Relaxed structures from a DFT study of an adlayer of atomic N on W(110)

They can include metastable forms and reference structures, such as a clean host or a free molecule. Learned potentials proposed many of the starting structures, and made any amorphous part.

A slab (N18W64), relaxed in rev-vdW-DF2 with the first 32 atoms held:
82
Lattice="10.9878 0 0 -3.6626 10.3594 0 0 0 22.5" pbc="T T F"
W 0 0 6
W 2.747 0 6
W 5.494 0 6
W 8.241 0 6
W -0.916 2.59 6
W 1.831 2.59 6
W 4.578 2.59 6
W 7.325 2.59 6
W -1.831 5.18 6
W 0.916 5.18 6
W 3.663 5.18 6
W 6.41 5.18 6
W -2.747 7.769 6
W 0 7.769 6
W 2.747 7.769 6
W 5.494 7.769 6
W 0.916 1.295 8.243
W 3.663 1.295 8.243
W 6.41 1.295 8.243
W 9.156 1.295 8.243
W 0 3.885 8.243
W 2.747 3.885 8.243
W 5.494 3.885 8.243
W 8.241 3.885 8.243
W -0.916 6.475 8.243
W 1.831 6.475 8.243
W 4.578 6.475 8.243
W 7.325 6.475 8.243
W -1.831 9.064 8.243
W 0.916 9.064 8.243
W 3.663 9.064 8.243
W 6.41 9.064 8.243
W 7.323 2.597 10.449
W 3.674 5.193 10.448
W 0.027 0.01 10.518
W -0.895 2.595 10.47
W 1.83 2.594 10.464
W 4.576 2.599 10.473
W 0.923 5.19 10.472
W 6.417 5.178 10.459
W 9.156 5.166 10.465
W -0.014 7.755 10.508
W 2.718 7.769 10.496
W 5.492 7.76 10.471
W 8.236 7.755 10.494
W 1.804 10.34 10.531
W 4.583 10.355 10.477
W -0.917 10.356 10.569
N 0.145 0.047 12.681
N 8.235 0.005 12.657
W 6.845 1.449 12.748
W 2.805 3.938 12.719
W 4.468 6.466 12.732
N 1.696 10.336 12.669
N 2.743 0.025 12.766
W 9.681 1.439 12.778
W 0.171 3.911 12.778
W 8.348 3.915 12.752
W 5.617 3.958 12.773
W -1.034 6.411 12.789
W 7.219 6.442 12.769
W 3.137 8.919 12.826
W 5.986 8.923 12.782
W 4.025 1.529 12.863
W 1.693 6.509 12.867
W -2.17 8.853 12.855
N 8.236 2.31 13.848
N 3.104 5.46 13.826
N 5.517 2.346 13.876
N 0.39 5.438 13.909
N 8.573 5.403 13.882
N 5.84 5.465 13.881
N 4.595 8.075 13.877
N 7.329 8.057 13.899
N -0.114 2.437 13.993
N 2.777 2.505 14.039
W 1.347 1.145 14.081
N -0.913 7.903 14.058
N 1.919 8.007 14.063
W 0.458 9.302 14.104
N 1.241 0.324 15.568
N 0.546 10.144 15.582

A slab (N18W64), relaxed in rev-vdW-DF2 with the first 32 atoms held:
82
Lattice="10.9878 0 0 -3.6626 10.3594 0 0 0 22.5" pbc="T T F"
W 0 0 6
W 2.747 0 6
W 5.494 0 6
W 8.241 0 6
W -0.916 2.59 6
W 1.831 2.59 6
W 4.578 2.59 6
W 7.325 2.59 6
W -1.831 5.18 6
W 0.916 5.18 6
W 3.663 5.18 6
W 6.41 5.18 6
W -2.747 7.769 6
W 0 7.769 6
W 2.747 7.769 6
W 5.494 7.769 6
W 0.916 1.295 8.243
W 3.663 1.295 8.243
W 6.41 1.295 8.243
W 9.156 1.295 8.243
W 0 3.885 8.243
W 2.747 3.885 8.243
W 5.494 3.885 8.243
W 8.241 3.885 8.243
W -0.916 6.475 8.243
W 1.831 6.475 8.243
W 4.578 6.475 8.243
W 7.325 6.475 8.243
W -1.831 9.064 8.243
W 0.916 9.064 8.243
W 3.663 9.064 8.243
W 6.41 9.064 8.243
W 0.039 0.013 10.5
W 5.463 0.005 10.531
W -0.907 2.597 10.46
W 1.836 2.6 10.455
W 4.564 2.586 10.502
W 7.312 2.596 10.454
W -1.817 5.174 10.464
W 0.928 5.181 10.455
W 3.686 5.177 10.451
W 6.419 5.179 10.458
W 2.724 7.762 10.475
W 5.495 7.756 10.463
W 8.24 7.755 10.488
W 4.582 10.354 10.468
W 2.754 0.026 10.607
W -0.005 7.791 10.56
N 0.148 0.043 12.639
N 1.667 10.287 12.626
N 4.56 10.356 12.618
W 8.357 3.905 12.73
W 1.745 6.402 12.739
W 4.473 6.417 12.72
N 2.79 0.126 12.752
W 6.809 1.422 12.757
W 9.685 1.434 12.762
W 2.889 3.819 12.761
W 0.22 3.897 12.769
W 5.638 3.932 12.779
W -0.997 6.401 12.781
W 7.24 6.428 12.764
W -2.152 8.889 12.811
W 3.163 8.871 12.798
W 6.001 8.908 12.763
N 8.251 2.274 13.817
N 3.126 5.395 13.816
W 4.231 1.284 13.852
N 0.405 5.429 13.884
N 8.602 5.39 13.868
N 5.871 5.475 13.873
N 4.624 8.053 13.86
N 7.356 8.059 13.867
W 0.467 8.987 13.925
W 1.34 1.123 14.02
N -0.11 2.445 13.977
N 5.686 2.498 14.076
N -1.004 7.886 14.145
N 1.972 7.927 14.092
N 2.79 2.508 14.218
N 4.261 0.05 15.221
N 1.208 0.201 15.447

A slab (N19W64), relaxed in rev-vdW-DF2 with the first 32 atoms held:
83
Lattice="10.9878 0 0 -3.6626 10.3594 0 0 0 22.5" pbc="T T F"
W 0 0 6
W 2.747 0 6
W 5.494 0 6
W 8.241 0 6
W -0.916 2.59 6
W 1.831 2.59 6
W 4.578 2.59 6
W 7.325 2.59 6
W -1.831 5.18 6
W 0.916 5.18 6
W 3.663 5.18 6
W 6.41 5.18 6
W -2.747 7.769 6
W 0 7.769 6
W 2.747 7.769 6
W 5.494 7.769 6
W 0.916 1.295 8.243
W 3.663 1.295 8.243
W 6.41 1.295 8.243
W 9.156 1.295 8.243
W 0 3.885 8.243
W 2.747 3.885 8.243
W 5.494 3.885 8.243
W 8.241 3.885 8.243
W -0.916 6.475 8.243
W 1.831 6.475 8.243
W 4.578 6.475 8.243
W 7.325 6.475 8.243
W -1.831 9.064 8.243
W 0.916 9.064 8.243
W 3.663 9.064 8.243
W 6.41 9.064 8.243
W -0.908 2.603 10.443
W 7.315 2.601 10.438
W 6.408 5.179 10.439
W 0.025 0.017 10.481
W 1.829 2.601 10.452
W 4.559 2.572 10.521
W -1.818 5.179 10.452
W 0.921 5.181 10.46
W 3.677 5.184 10.451
W 2.745 7.751 10.49
W 5.481 7.762 10.468
W 8.241 7.751 10.466
W 4.55 10.34 10.483
W 2.747 0.02 10.579
W 0.013 7.786 10.573
W 1.814 10.333 10.574
N 0.107 0.058 12.61
N 4.457 10.323 12.588
N 2.772 0.143 12.696
W 9.618 1.425 12.718
W 2.848 3.894 12.744
W 8.323 3.911 12.704
W 7.222 6.458 12.711
N 1.758 10.221 12.69
W 6.755 1.443 12.752
W 0.188 3.902 12.766
W 5.594 3.956 12.753
W -1.036 6.411 12.771
W 1.691 6.508 12.779
W 4.425 6.524 12.773
W -2.203 8.908 12.773
W 5.936 8.949 12.757
W 4.162 1.347 13.792
N 8.224 2.302 13.788
N 8.541 5.404 13.842
N 3.09 5.455 13.807
N 5.818 5.497 13.816
N 7.316 8.08 13.828
N 0.374 5.423 13.871
W 0.382 9.046 13.868
W 1.289 1.143 13.991
N -0.168 2.444 13.95
N 4.708 7.995 13.974
W 3.24 9.264 13.984
N 5.628 2.533 14.063
N -1.067 7.884 14.097
N 2.726 2.542 14.188
N 1.815 7.886 14.257
N 4.115 0.076 15.16
N 1.147 0.225 15.418
N 3.397 10.236 15.38
